Relaxed structures from a DFT study of interstitial B at the coincidence interface of Si-terminated CoSi2(111) with N-terminated WC-type TaN(0001)

They can include metastable forms and reference structures, such as a clean host or a free molecule. Learned potentials proposed many of the starting structures, and made any amorphous part.

A periodic cell (BCo35N48Si70Ta36), relaxed in r2SCAN with the first 45 atoms held:
190
Lattice="9.3964 3.255 0 -7.5171 6.51 0 -0.7754 0.2275 25.0582" pbc="T T T"
Ta 1.243 6.477 20.294
Ta -1.62 7.061 20.345
Ta -4.402 7.584 20.32
Ta 0.317 9.251 20.282
Ta 0.34 1.654 20.4
Ta -2.516 2.176 20.389
Ta 5.021 3.206 20.403
Ta 2.19 3.766 20.399
Ta -0.641 4.386 20.411
Ta -3.502 4.877 20.402
Ta -6.312 5.417 20.385
Ta 4.037 5.917 20.4
N -1.221 1.073 21.616
N 5.325 4.849 21.649
N 1.466 8.096 21.562
N -2.223 3.815 21.657
N -5.101 4.271 21.656
N -0.349 6.086 21.668
N -5.903 7.038 21.727
N -1.121 8.677 21.718
N 3.455 2.626 21.77
N 0.604 3.313 21.799
N 2.375 5.402 21.755
N -3.159 6.54 21.75
Si 0.085 7.573 22.545
Si -4.241 7.507 22.83
Si 1.646 4.193 22.98
Si -0.588 0.895 23.198
Si -2.207 4.074 23.346
Si 5.314 4.475 23.313
Si 3.679 7.435 23.266
Co -2.213 6.383 23.612
Co -6.064 6.495 23.664
Co 6.92 2.899 23.793
Co 3.489 3.047 23.754
Co 1.75 6.306 23.801
Co -0.223 3.015 23.899
Co -4.011 3.235 24.411
Si -0.274 5.268 24.539
Si -4.089 5.486 24.519
Si 1.522 8.485 24.531
Si -2.158 1.924 24.7
Si 1.625 2.029 24.684
Si 3.479 5.184 24.723
Si -2.314 8.387 24.719
Si -1.404 6.019 0.983
Si 2.319 6.037 1.029
Si -5.234 6.057 0.985
Si 0.387 9.246 1.046
Si 0.448 2.768 1.105
Si 4.183 2.779 1.091
Si 6.024 5.914 1.452
Co -3.321 4.902 1.685
Co 0.431 4.948 1.778
Co 2.299 8.213 1.757
Co -1.439 1.631 1.891
Co 2.32 1.66 1.863
Co 4.124 4.901 1.934
Co -1.488 8.152 1.866
Si 0.443 0.58 2.641
Si -1.429 3.851 2.614
Si -3.352 7.052 2.611
Si 0.429 7.106 2.569
Si 4.141 7.133 2.611
Si 2.254 3.824 2.659
Si 6.042 3.777 2.699
Si -3.361 4.902 4.067
Si 0.393 4.904 4.108
Si 2.288 8.193 4.101
Si -1.502 1.626 4.189
Si 2.259 1.659 4.159
Si 4.119 4.897 4.209
Si -1.506 8.169 4.162
Co 0.42 7.095 4.836
Co -1.498 3.797 4.895
Co -3.4 7.063 4.895
Co 4.167 7.102 4.888
Co 0.387 0.582 4.954
Co 2.234 3.806 4.96
Co 5.993 3.821 4.984
Si -1.472 6.002 5.515
Si 2.276 6.008 5.636
Si 4.117 2.727 5.724
Si -5.279 5.992 5.707
Si 6.01 5.985 5.733
Si 0.378 9.251 5.666
Si 0.368 2.729 5.755
Si 0.41 7.124 7.109
Si -1.521 3.76 7.162
Si 2.236 3.773 7.234
Si -3.479 7.127 7.165
Si 4.105 7.058 7.16
Si 0.342 0.591 7.253
Si 5.955 3.822 7.268
Co -1.515 6.049 7.742
Co 2.291 5.978 7.935
Co 0.344 9.246 7.968
Co 4.062 2.703 8.091
Co -5.339 5.956 8.067
Co 5.958 5.997 8.133
Co 0.319 2.761 8.171
Si -3.34 4.974 8.321
Si 0.346 5.007 8.402
Si -1.526 8.117 8.711
Si -1.564 1.586 8.845
Si 2.148 8.08 8.788
Si 2.194 1.592 8.907
Si 4.057 4.836 8.867
Si -1.639 5.869 10.025
Si 2.126 5.819 10.204
Si 0.266 9.135 10.199
Si 4.128 2.51 10.321
Si -5.568 5.835 10.332
Si 0.303 2.365 10.437
Co -3.585 4.674 10.417
Si 5.908 5.663 10.387
Co 0.152 4.562 10.507
Co -1.496 7.969 11.037
Co -1.597 1.385 11.204
Co 1.888 7.888 11.173
Co 2.164 1.345 11.283
Co 3.968 4.772 11.284
Si -1.784 3.738 11.543
Si -3.398 6.623 11.569
Si 4.064 7.049 11.629
Si 0.085 6.462 11.655
B 3.182 2.933 12.048
Si 5.963 3.614 12.007
Si 1.555 4.112 12.111
Si -7.414 6.638 12.222
N -1.179 1.055 13.149
N 1.612 8.261 13.136
N -1.285 8.75 13.126
N -2.132 3.819 13.233
N 5.291 4.752 13.195
N -6.013 7.103 13.176
N -5.042 4.279 13.253
N 2.401 5.302 13.26
N -0.288 6.02 13.277
N -3.165 6.504 13.259
N 3.471 2.704 13.397
N 0.657 3.304 13.377
Ta -2.503 2.164 14.492
Ta -3.456 4.857 14.514
Ta -6.245 5.411 14.541
Ta 4.063 5.911 14.521
Ta 1.273 6.546 14.526
Ta -1.58 7.077 14.512
Ta 0.307 9.223 14.508
Ta 0.306 1.673 14.581
Ta 5.005 3.225 14.622
Ta -0.631 4.376 14.574
Ta -4.422 7.562 14.563
Ta 2.187 3.788 14.69
N -1.267 1.096 16.013
N -2.204 3.79 16.009
N -5.02 4.312 16.008
N 5.32 4.881 16.029
N -0.317 5.986 16.011
N -3.145 6.497 16.005
N -5.972 7.053 16.035
N 1.569 8.145 16.006
N -1.252 8.671 16.024
N 3.441 2.691 16.079
N 0.609 3.267 16.084
N 2.505 5.43 16.051
Ta -6.274 5.417 17.45
Ta 1.243 6.511 17.437
Ta -1.582 7.047 17.438
Ta 0.306 9.227 17.428
Ta 0.297 1.63 17.478
Ta -2.517 2.175 17.457
Ta 5.007 3.251 17.482
Ta 2.182 3.794 17.506
Ta -0.649 4.344 17.477
Ta -3.462 4.87 17.455
Ta 4.067 5.961 17.469
Ta -4.399 7.58 17.459
N 1.556 8.135 18.845
N -1.256 1.106 18.883
N 3.445 2.704 18.91
N 0.609 3.269 18.926
N -2.213 3.808 18.918
N -5.04 4.328 18.909
N 5.317 4.869 18.917
N 2.497 5.41 18.895
N -0.339 5.976 18.872
N -3.154 6.491 18.882
N -5.975 7.042 18.898
N -1.261 8.672 18.87

A periodic cell (BCo35N48Si70Ta36), relaxed in r2SCAN with the first 45 atoms held:
190
Lattice="9.3964 3.255 0 -7.5171 6.51 0 -0.7754 0.2275 25.0582" pbc="T T T"
Ta 1.243 6.477 20.294
Ta -1.62 7.061 20.345
Ta -4.402 7.584 20.32
Ta 0.317 9.251 20.282
Ta 0.34 1.654 20.4
Ta -2.516 2.176 20.389
Ta 5.021 3.206 20.403
Ta 2.19 3.766 20.399
Ta -0.641 4.386 20.411
Ta -3.502 4.877 20.402
Ta -6.312 5.417 20.385
Ta 4.037 5.917 20.4
N -1.221 1.073 21.616
N 5.325 4.849 21.649
N 1.466 8.096 21.562
N -2.223 3.815 21.657
N -5.101 4.271 21.656
N -0.349 6.086 21.668
N -5.903 7.038 21.727
N -1.121 8.677 21.718
N 3.455 2.626 21.77
N 0.604 3.313 21.799
N 2.375 5.402 21.755
N -3.159 6.54 21.75
Si 0.085 7.573 22.545
Si -4.241 7.507 22.83
Si 1.646 4.193 22.98
Si -0.588 0.895 23.198
Si -2.207 4.074 23.346
Si 5.314 4.475 23.313
Si 3.679 7.435 23.266
Co -2.213 6.383 23.612
Co -6.064 6.495 23.664
Co 6.92 2.899 23.793
Co 3.489 3.047 23.754
Co 1.75 6.306 23.801
Co -0.223 3.015 23.899
Co -4.011 3.235 24.411
Si -0.274 5.268 24.539
Si -4.089 5.486 24.519
Si 1.522 8.485 24.531
Si -2.158 1.924 24.7
Si 1.625 2.029 24.684
Si 3.479 5.184 24.723
Si -2.314 8.387 24.719
Si -5.254 6.045 0.979
Si -1.425 6.01 0.98
Si 2.298 6.022 1.023
Si 0.36 9.237 1.046
Si 0.428 2.753 1.106
Si 4.161 2.767 1.088
Si 5.984 5.898 1.448
Co -3.345 4.891 1.683
Co 2.271 8.199 1.746
Co 0.406 4.934 1.772
Co -1.476 1.621 1.889
Co 2.295 1.64 1.861
Co 4.089 4.883 1.933
Co -1.518 8.141 1.869
Si 0.398 7.09 2.549
Si 0.406 0.563 2.624
Si -1.462 3.837 2.604
Si -3.384 7.036 2.619
Si 4.109 7.12 2.586
Si 2.219 3.8 2.664
Si 6.002 3.76 2.711
Si -3.408 4.88 4.065
Si 0.34 4.87 4.098
Si 2.224 8.158 4.083
Si -1.577 1.596 4.189
Si 2.196 1.617 4.154
Si 4.061 4.835 4.201
Si -1.571 8.141 4.162
Co 0.342 7.064 4.812
Co 0.302 0.542 4.93
Co -1.547 3.771 4.883
Co -3.455 7.048 4.913
Co 4.114 7.048 4.85
Co 2.169 3.75 4.964
Co 5.924 3.776 5.012
Si -1.541 5.964 5.538
Si 2.205 5.978 5.548
Si -5.341 5.953 5.629
Si 5.961 5.954 5.708
Si 0.308 9.201 5.689
Si 0.288 2.679 5.756
Si 4.043 2.693 5.765
Si -1.607 3.745 7.149
Si 4.033 7.005 7.116
Si 0.275 7.054 7.079
Si 0.201 0.533 7.231
Si 2.126 3.692 7.228
Si -3.582 7.097 7.197
Si 5.893 3.745 7.292
Co 2.142 5.929 7.798
Co -1.641 6.016 7.788
Co -5.477 5.905 7.916
Co 0.243 9.125 8.02
Co 5.946 5.968 8.091
Co 0.217 2.68 8.184
Co 3.946 2.676 8.218
Si -3.514 4.942 8.364
Si 0.212 4.923 8.4
Si 3.997 4.91 8.588
Si 2.083 7.984 8.758
Si -1.649 8.054 8.812
Si -1.645 1.462 8.867
Si 2.07 1.459 8.865
Si 1.966 5.677 10.018
Si -1.662 5.741 10.064
Si -5.497 5.577 10.174
Si 5.821 5.465 10.339
Si 0.249 8.891 10.294
Si 0.208 2.183 10.439
Co -3.485 4.438 10.449
Si 3.918 2.197 10.467
Co 0.139 4.415 10.499
Co 3.734 4.419 10.754
Co -1.604 7.842 11.142
Co 2.013 1.038 11.202
Co 7.716 4.45 11.221
Co 2.029 7.614 11.195
Si -1.755 3.534 11.58
Si -3.498 6.437 11.58
Si 0.095 6.386 11.622
Si 4.266 7.02 11.719
Si 5.681 3.613 12.012
B 2.785 5.624 11.993
Si 2.144 3.121 12.083
Si -7.457 6.527 12.226
N 1.65 8.239 13.14
N -1.325 8.756 13.136
N -1.18 1.024 13.158
N 0.775 3.295 13.249
N -6.014 7.053 13.16
N 3.365 2.765 13.344
N -2.105 3.777 13.253
N -4.967 4.324 13.322
N 5.352 4.804 13.307
N -0.237 6.014 13.263
N -3.179 6.48 13.259
N 2.498 5.446 13.355
Ta 0.327 1.669 14.543
Ta -2.467 2.156 14.526
Ta -0.569 4.366 14.52
Ta -1.572 7.081 14.49
Ta -4.406 7.588 14.537
Ta 0.297 9.215 14.51
Ta 4.968 3.232 14.608
Ta -3.398 4.859 14.551
Ta -6.225 5.423 14.563
Ta 4.125 5.949 14.592
Ta 1.269 6.576 14.566
Ta 2.204 3.838 14.676
N -1.248 1.092 16.014
N -2.167 3.789 16.016
N -4.992 4.332 16.037
N -0.308 5.983 16.002
N -3.131 6.511 16.001
N -5.954 7.063 16.027
N 1.575 8.162 16.02
N -1.259 8.677 16.012
N 3.436 2.703 16.076
N 0.628 3.269 16.059
N 5.341 4.873 16.058
N 2.525 5.456 16.068
Ta 1.25 6.519 17.444
Ta -1.574 7.051 17.433
Ta 0.311 9.232 17.428
Ta 0.308 1.636 17.467
Ta -2.503 2.177 17.467
Ta 5.011 3.253 17.483
Ta 2.189 3.802 17.501
Ta -0.633 4.347 17.465
Ta -3.444 4.877 17.464
Ta -6.264 5.428 17.458
Ta 4.079 5.968 17.49
Ta -4.391 7.587 17.454
N 1.56 8.14 18.848
N -1.246 1.107 18.883
N 3.446 2.707 18.909
N 0.616 3.27 18.922
N -2.201 3.811 18.919
N -5.034 4.334 18.916
N 5.324 4.869 18.922
N 2.5 5.412 18.899
N -0.335 5.977 18.869
N -3.148 6.497 18.882
N -5.971 7.048 18.897
N -1.259 8.674 18.869

A periodic cell (BCo35N48Si70Ta36), relaxed in r2SCAN with the first 45 atoms held:
190
Lattice="9.3964 3.255 0 -7.5171 6.51 0 -0.7754 0.2275 25.0582" pbc="T T T"
Ta 1.243 6.477 20.294
Ta -1.62 7.061 20.345
Ta -4.402 7.584 20.32
Ta 0.317 9.251 20.282
Ta 0.34 1.654 20.4
Ta -2.516 2.176 20.389
Ta 5.021 3.206 20.403
Ta 2.19 3.766 20.399
Ta -0.641 4.386 20.411
Ta -3.502 4.877 20.402
Ta -6.312 5.417 20.385
Ta 4.037 5.917 20.4
N -1.221 1.073 21.616
N 5.325 4.849 21.649
N 1.466 8.096 21.562
N -2.223 3.815 21.657
N -5.101 4.271 21.656
N -0.349 6.086 21.668
N -5.903 7.038 21.727
N -1.121 8.677 21.718
N 3.455 2.626 21.77
N 0.604 3.313 21.799
N 2.375 5.402 21.755
N -3.159 6.54 21.75
Si 0.085 7.573 22.545
Si -4.241 7.507 22.83
Si 1.646 4.193 22.98
Si -0.588 0.895 23.198
Si -2.207 4.074 23.346
Si 5.314 4.475 23.313
Si 3.679 7.435 23.266
Co -2.213 6.383 23.612
Co -6.064 6.495 23.664
Co 6.92 2.899 23.793
Co 3.489 3.047 23.754
Co 1.75 6.306 23.801
Co -0.223 3.015 23.899
Co -4.011 3.235 24.411
Si -0.274 5.268 24.539
Si -4.089 5.486 24.519
Si 1.522 8.485 24.531
Si -2.158 1.924 24.7
Si 1.625 2.029 24.684
Si 3.479 5.184 24.723
Si -2.314 8.387 24.719
Si -1.358 6.02 0.98
Si 2.37 6.043 1.03
Si -5.189 6.061 0.991
Si 0.437 9.245 1.044
Si 0.498 2.771 1.104
Si 4.23 2.785 1.09
Si 6.119 5.917 1.454
Co -3.263 4.902 1.688
Co 0.491 4.954 1.774
Co 2.353 8.213 1.762
Co -1.362 1.622 1.901
Co 2.38 1.668 1.861
Co 4.2 4.917 1.923
Co -1.431 8.154 1.864
Si 0.524 0.581 2.65
Si 2.329 3.835 2.644
Si -1.35 3.852 2.615
Si -3.287 7.055 2.607
Si 0.489 7.11 2.581
Si 4.214 7.139 2.614
Si 6.117 3.779 2.689
Si -3.233 4.909 4.071
Si 0.522 4.925 4.103
Si 2.405 8.199 4.105
Si -1.36 1.633 4.193
Si 2.384 1.67 4.155
Si 4.257 4.92 4.2
Si -1.382 8.175 4.159
Co -1.343 3.812 4.894
Co 2.377 3.829 4.943
Co -3.273 7.071 4.885
Co 0.539 7.107 4.855
Co 4.292 7.12 4.895
Co 0.533 0.579 4.964
Co 6.132 3.831 4.966
Si -1.349 6.012 5.536
Si 2.408 6.025 5.638
Si 0.534 2.734 5.739
Si 4.262 2.738 5.707
Si -3.237 2.752 5.691
Si -5.125 6.001 5.738
Si 0.514 9.262 5.677
Si -3.245 7.127 7.149
Si 0.595 7.152 7.141
Si 0.549 0.571 7.241
Si -1.284 3.777 7.164
Si 2.436 3.811 7.215
Si 6.149 3.83 7.239
Si 4.295 7.08 7.173
Co -1.292 6.053 7.774
Co 2.464 6.013 7.934
Co -3.202 2.771 8.037
Co 0.537 9.288 7.983
Co 4.276 2.72 8.064
Co -5.111 5.975 8.139
Co 0.579 2.728 8.168
Si -3.11 4.974 8.321
Si 0.552 4.991 8.479
Si -1.342 8.148 8.732
Si -1.345 1.638 8.82
Si 2.495 1.614 8.838
Si 4.288 4.894 8.76
Si 2.342 8.12 8.813
Si -1.37 5.884 10.041
Si 2.37 5.866 10.214
Si 0.427 9.238 10.207
Si 0.662 2.206 10.318
Si 6.22 5.779 10.28
Si 4.276 2.651 10.377
Co -3.422 4.822 10.427
Si -5.397 6.003 10.413
Co 0.498 4.538 10.642
Co 4.332 4.897 11.049
Co 2.021 7.933 11.149
Co -1.302 8.012 11.051
Co -1.322 1.538 11.243
Co 2.483 1.498 11.557
Si -1.746 3.866 11.626
Si -3.17 6.731 11.569
Si 4.213 7.138 11.602
Si 0.288 6.461 11.732
B 0.277 3.248 12.028
Si 6.116 3.695 11.966
Si 2.526 4.087 12.047
Si -7.462 6.562 12.32
N 3.219 2.763 13.143
N 5.3 4.787 13.128
N -1.277 8.771 13.079
N -1.217 1.054 13.185
N -6.062 7.089 13.19
N 1.596 8.223 13.164
N -2.182 3.827 13.287
N -5.037 4.279 13.267
N 2.423 5.328 13.31
N -0.302 6.006 13.289
N -3.154 6.494 13.259
N 0.539 3.21 13.394
Ta -2.54 2.157 14.514
Ta 4.926 3.223 14.508
Ta -3.478 4.879 14.536
Ta 4.048 5.914 14.535
Ta -1.604 7.091 14.508
Ta -4.458 7.601 14.505
Ta 0.268 9.211 14.527
Ta 0.266 1.621 14.648
Ta -0.671 4.384 14.605
Ta -6.259 5.398 14.565
Ta 1.256 6.528 14.552
Ta 2.119 3.78 14.664
N -1.304 1.084 16.035
N 3.406 2.693 16.036
N -2.229 3.792 16.026
N -5.035 4.313 16.022
N 5.294 4.862 16.01
N -0.338 5.991 16.023
N -3.167 6.513 15.993
N -5.975 7.044 16.041
N 1.547 8.139 16.017
N -1.295 8.684 15.997
N 0.573 3.255 16.086
N 2.486 5.421 16.05
Ta 1.228 6.508 17.445
Ta -1.6 7.053 17.435
Ta -4.412 7.584 17.447
Ta 0.283 9.223 17.432
Ta 0.281 1.626 17.492
Ta -2.54 2.17 17.464
Ta 4.984 3.249 17.453
Ta 2.165 3.79 17.497
Ta -0.666 4.344 17.487
Ta -3.477 4.874 17.462
Ta -6.286 5.415 17.458
Ta 4.051 5.955 17.469
N 1.546 8.133 18.847
N -1.269 1.104 18.887
N 3.436 2.704 18.901
N 0.602 3.267 18.929
N -2.224 3.807 18.921
N -5.047 4.326 18.911
N 5.305 4.863 18.913
N 2.489 5.404 18.894
N -0.349 5.978 18.874
N -3.163 6.496 18.88
N -5.981 7.041 18.899
N -1.276 8.676 18.865

A periodic cell (BCo35N48Si70Ta36), relaxed in r2SCAN with the first 45 atoms held:
190
Lattice="9.3964 3.255 0 -7.5171 6.51 0 -0.7754 0.2275 25.0582" pbc="T T T"
Ta 1.243 6.477 20.294
Ta -1.62 7.061 20.345
Ta -4.402 7.584 20.32
Ta 0.317 9.251 20.282
Ta 0.34 1.654 20.4
Ta -2.516 2.176 20.389
Ta 5.021 3.206 20.403
Ta 2.19 3.766 20.399
Ta -0.641 4.386 20.411
Ta -3.502 4.877 20.402
Ta -6.312 5.417 20.385
Ta 4.037 5.917 20.4
N -1.221 1.073 21.616
N 5.325 4.849 21.649
N 1.466 8.096 21.562
N -2.223 3.815 21.657
N -5.101 4.271 21.656
N -0.349 6.086 21.668
N -5.903 7.038 21.727
N -1.121 8.677 21.718
N 3.455 2.626 21.77
N 0.604 3.313 21.799
N 2.375 5.402 21.755
N -3.159 6.54 21.75
Si 0.085 7.573 22.545
Si -4.241 7.507 22.83
Si 1.646 4.193 22.98
Si -0.588 0.895 23.198
Si -2.207 4.074 23.346
Si 5.314 4.475 23.313
Si 3.679 7.435 23.266
Co -2.213 6.383 23.612
Co -6.064 6.495 23.664
Co 6.92 2.899 23.793
Co 3.489 3.047 23.754
Co 1.75 6.306 23.801
Co -0.223 3.015 23.899
Co -4.011 3.235 24.411
Si -0.274 5.268 24.539
Si -4.089 5.486 24.519
Si 1.522 8.485 24.531
Si -2.158 1.924 24.7
Si 1.625 2.029 24.684
Si 3.479 5.184 24.723
Si -2.314 8.387 24.719
Si -5.246 6.042 0.984
Si -1.412 6.007 0.987
Si 2.309 6.02 1.03
Si 0.378 9.237 1.046
Si 0.446 2.758 1.106
Si 4.183 2.762 1.089
Si 6.007 5.895 1.448
Co -3.337 4.882 1.681
Co 0.422 4.934 1.791
Co 2.279 8.191 1.758
Co -1.45 1.627 1.889
Co 2.322 1.645 1.859
Co 4.111 4.878 1.933
Co -1.486 8.136 1.871
Si 0.436 0.564 2.603
Si -1.443 3.841 2.619
Si -3.351 7.031 2.609
Si 0.413 7.081 2.613
Si 4.121 7.11 2.596
Si 2.242 3.804 2.664
Si 6.032 3.757 2.694
Si -3.372 4.872 4.068
Si 0.373 4.878 4.13
Si 2.24 8.134 4.101
Si -1.529 1.62 4.186
Si 2.265 1.629 4.154
Si 4.105 4.844 4.208
Si -1.495 8.129 4.169
Co 0.354 0.544 4.882
Co -1.518 3.796 4.904
Co -3.361 7.032 4.89
Co 0.378 7.034 4.916
Co 4.129 7.037 4.864
Co 2.226 3.776 4.965
Co 5.983 3.783 4.976
Si -5.276 5.961 5.532
Si 0.348 2.7 5.709
Si 4.105 2.69 5.729
Si 2.239 5.949 5.685
Si -1.499 5.952 5.703
Si 5.998 5.957 5.705
Si 0.363 9.204 5.663
Si 4.058 6.975 7.137
Si 0.267 0.555 7.173
Si -1.508 3.741 7.183
Si 0.33 6.999 7.214
Si -3.398 7.076 7.158
Si 2.21 3.749 7.254
Si 5.927 3.772 7.258
Co -5.36 5.973 7.762
Co 2.227 5.917 8.017
Co 0.286 9.179 7.954
Co 0.315 2.693 8.056
Co 4.059 2.651 8.096
Co -1.535 5.894 8.067
Co 5.978 5.953 8.059
Si -3.523 4.909 8.29
Si 2.204 8.137 8.612
Si -1.536 1.549 8.791
Si 2.165 1.542 8.768
Si 4.09 4.817 8.836
Si -1.558 8.09 8.812
Si 0.398 4.835 8.854
Si -5.178 5.765 9.995
Si 2.278 6.053 10.242
Si 0.301 9.125 10.198
Si 0.34 2.675 10.324
Si 6.056 5.714 10.32
Si -1.348 5.969 10.328
Si 4.019 2.56 10.399
Co -3.224 4.714 10.39
Co 2.321 8.221 10.862
Co 1.922 1.14 11.076
Co -1.463 1.421 11.145
Co 4.136 4.826 11.143
Co -1.512 8.075 11.142
Co 0.463 4.872 11.219
Si -3.401 6.731 11.54
Si -1.598 3.718 11.609
Si 4.349 7.166 11.553
Si 0.394 7.127 11.891
Si 6.023 3.725 11.976
B 2.36 5.075 12.022
Si 2.086 3.069 12.139
Si -7.449 6.636 12.298
N 1.531 8.193 12.99
N -1.187 1.071 13.148
N -1.302 8.791 13.115
N -2.112 3.795 13.247
N -5.009 4.299 13.231
N 5.305 4.796 13.183
N -0.177 6.044 13.18
N -3.201 6.522 13.233
N -6.017 7.075 13.182
N 3.346 2.727 13.35
N 0.732 3.236 13.335
N 2.487 5.461 13.369
Ta -2.489 2.17 14.511
Ta -0.582 4.379 14.527
Ta -3.423 4.873 14.503
Ta -6.248 5.4 14.534
Ta -1.577 7.077 14.463
Ta 0.281 9.232 14.516
Ta 0.309 1.655 14.6
Ta 4.959 3.239 14.568
Ta 4.107 5.956 14.558
Ta 1.276 6.556 14.595
Ta -4.424 7.581 14.557
Ta 2.194 3.821 14.694
N -1.27 1.097 16.021
N -2.18 3.8 15.998
N -5.006 4.337 16.006
N 5.328 4.876 16.028
N -0.319 5.982 16.003
N -3.134 6.509 15.989
N -5.965 7.049 16.037
N 1.563 8.162 16.023
N -1.265 8.677 15.995
N 3.433 2.703 16.076
N 0.612 3.271 16.076
N 2.515 5.449 16.07
Ta -1.581 7.053 17.426
Ta 0.302 9.232 17.429
Ta 0.3 1.634 17.481
Ta -2.514 2.18 17.459
Ta 5.006 3.256 17.47
Ta 2.185 3.8 17.508
Ta -0.644 4.348 17.468
Ta -3.452 4.879 17.45
Ta -6.27 5.425 17.453
Ta 4.073 5.968 17.477
Ta 1.243 6.519 17.451
Ta -4.395 7.585 17.455
N 1.557 8.141 18.848
N -1.254 1.108 18.884
N 3.446 2.707 18.908
N 0.611 3.271 18.926
N -2.209 3.812 18.916
N -5.036 4.334 18.909
N 5.319 4.87 18.916
N 2.5 5.413 18.898
N -0.341 5.979 18.87
N -3.151 6.495 18.879
N -5.973 7.044 18.898
N -1.264 8.675 18.866

A periodic cell (BCo35N48Si70Ta36), relaxed in r2SCAN with the first 45 atoms held:
190
Lattice="9.3964 3.255 0 -7.5171 6.51 0 -0.7754 0.2275 25.0582" pbc="T T T"
Ta 1.243 6.477 20.294
Ta -1.62 7.061 20.345
Ta -4.402 7.584 20.32
Ta 0.317 9.251 20.282
Ta 0.34 1.654 20.4
Ta -2.516 2.176 20.389
Ta 5.021 3.206 20.403
Ta 2.19 3.766 20.399
Ta -0.641 4.386 20.411
Ta -3.502 4.877 20.402
Ta -6.312 5.417 20.385
Ta 4.037 5.917 20.4
N -1.221 1.073 21.616
N 5.325 4.849 21.649
N 1.466 8.096 21.562
N -2.223 3.815 21.657
N -5.101 4.271 21.656
N -0.349 6.086 21.668
N -5.903 7.038 21.727
N -1.121 8.677 21.718
N 3.455 2.626 21.77
N 0.604 3.313 21.799
N 2.375 5.402 21.755
N -3.159 6.54 21.75
Si 0.085 7.573 22.545
Si -4.241 7.507 22.83
Si 1.646 4.193 22.98
Si -0.588 0.895 23.198
Si -2.207 4.074 23.346
Si 5.314 4.475 23.313
Si 3.679 7.435 23.266
Co -2.213 6.383 23.612
Co -6.064 6.495 23.664
Co 6.92 2.899 23.793
Co 3.489 3.047 23.754
Co 1.75 6.306 23.801
Co -0.223 3.015 23.899
Co -4.011 3.235 24.411
Si -0.274 5.268 24.539
Si -4.089 5.486 24.519
Si 1.522 8.485 24.531
Si -2.158 1.924 24.7
Si 1.625 2.029 24.684
Si 3.479 5.184 24.723
Si -2.314 8.387 24.719
Si 7.977 2.788 1.042
Si -5.169 6.113 0.992
Si -1.337 6.06 0.984
Si 2.388 6.096 1.028
Si 0.516 2.83 1.097
Si 4.251 2.833 1.084
Si 6.14 5.998 1.461
Co -3.245 4.972 1.701
Co 0.517 5.009 1.782
Co 2.374 8.274 1.758
Co -1.351 1.694 1.884
Co 2.404 1.737 1.857
Co 4.226 4.977 1.91
Co -1.398 8.212 1.861
Si 0.544 0.659 2.615
Si -1.324 3.928 2.625
Si -3.261 7.132 2.579
Si 0.52 7.171 2.586
Si 4.235 7.206 2.609
Si 2.361 3.911 2.659
Si 6.141 3.852 2.668
Si 2.446 1.814 4.149
Si -3.187 5.029 4.071
Si 0.569 5.037 4.11
Si 2.459 8.318 4.095
Si -1.322 1.784 4.164
Si 4.3 5.046 4.185
Si -1.294 8.305 4.155
Co -3.182 7.215 4.841
Co 0.567 0.745 4.906
Co -1.308 3.945 4.914
Co 6.187 3.985 4.941
Co 0.615 7.215 4.867
Co 4.345 7.231 4.884
Co 2.433 3.974 4.981
Si -1.293 6.141 5.554
Si -5.061 6.159 5.588
Si 0.567 9.405 5.609
Si -3.182 2.891 5.728
Si 0.575 2.911 5.729
Si 4.333 2.885 5.685
Si 2.485 6.152 5.705
Si -3.112 7.319 7.105
Si 0.648 7.278 7.122
Si 4.405 7.275 7.132
Si 0.578 0.855 7.175
Si -1.245 3.953 7.194
Si 6.217 4.055 7.217
Si 2.538 4.017 7.262
Co -1.216 6.197 7.812
Co 8.076 2.959 7.884
Co -5.023 6.28 7.859
Co 4.418 2.893 8.028
Co 2.608 6.255 8.099
Co -3.163 2.961 8.155
Co 0.632 2.961 8.177
Si -3.124 5.2 8.345
Si 2.46 8.476 8.34
Si 0.658 5.194 8.55
Si -1.255 1.78 8.812
Si 2.56 1.879 8.831
Si -1.211 8.273 8.756
Si 4.4 4.99 8.877
Si -1.296 5.949 10.072
Si -4.865 6.266 10.126
Si 0.677 9.245 10.126
Si 4.594 2.749 10.307
Si -3.092 2.498 10.384
Si 0.668 2.573 10.436
Co -3.209 4.748 10.438
Si 2.591 5.822 10.378
Co 2.801 8.107 10.423
Co 0.538 4.782 10.714
Co -1.165 1.462 11.181
Co -1.07 7.972 11.158
Co 2.777 1.813 11.252
Co 4.516 4.813 11.316
Si -1.48 3.778 11.648
Si -3.031 6.767 11.608
Si -6.685 6.873 11.603
Si 4.453 7.142 11.605
Si 1.197 7.539 11.725
B -0.232 6.111 11.955
Si 6.467 3.721 12.232
Si 1.96 3.844 12.256
N -1.291 8.713 13.135
N -1.412 1.03 13.161
N 3.226 2.704 13.181
N 5.302 4.76 13.156
N -6.118 6.981 13.224
N -2.142 3.788 13.263
N -5.044 4.266 13.265
N 2.406 5.257 13.322
N -0.415 5.927 13.335
N -3.161 6.47 13.28
N 1.495 8.097 13.304
N 0.64 3.262 13.362
Ta 0.231 1.6 14.526
Ta -2.563 2.156 14.539
Ta 4.908 3.189 14.524
Ta -3.478 4.842 14.534
Ta -6.3 5.361 14.541
Ta 4.034 5.886 14.525
Ta -4.464 7.558 14.494
Ta -0.653 4.307 14.614
Ta 1.232 6.454 14.569
Ta -1.627 7.059 14.561
Ta 0.26 9.185 14.554
Ta 2.139 3.742 14.725
N -1.304 1.071 16.019
N -2.234 3.773 16.037
N -5.045 4.292 16.01
N 5.275 4.844 16.024
N -0.352 5.95 16.041
N -3.18 6.481 16.006
N -6.008 7.027 15.999
N 1.531 8.104 16.016
N -1.304 8.664 16.02
N 3.409 2.657 16.061
N 0.573 3.218 16.096
N 2.482 5.399 16.075
Ta -6.296 5.4 17.446
Ta -1.607 7.033 17.448
Ta -4.425 7.561 17.444
Ta 0.277 9.209 17.435
Ta 0.273 1.604 17.47
Ta -2.545 2.155 17.467
Ta 4.979 3.233 17.465
Ta 2.161 3.769 17.515
Ta -0.67 4.322 17.493
Ta -3.486 4.856 17.463
Ta 4.045 5.942 17.473
Ta 1.22 6.49 17.455
N 1.544 8.125 18.848
N -1.269 1.095 18.884
N 3.434 2.691 18.906
N 0.596 3.253 18.93
N -2.228 3.799 18.924
N -5.054 4.319 18.91
N 5.302 4.855 18.916
N 2.486 5.395 18.899
N -0.352 5.965 18.881
N -3.169 6.486 18.883
N -5.987 7.032 18.894
N -1.278 8.667 18.872
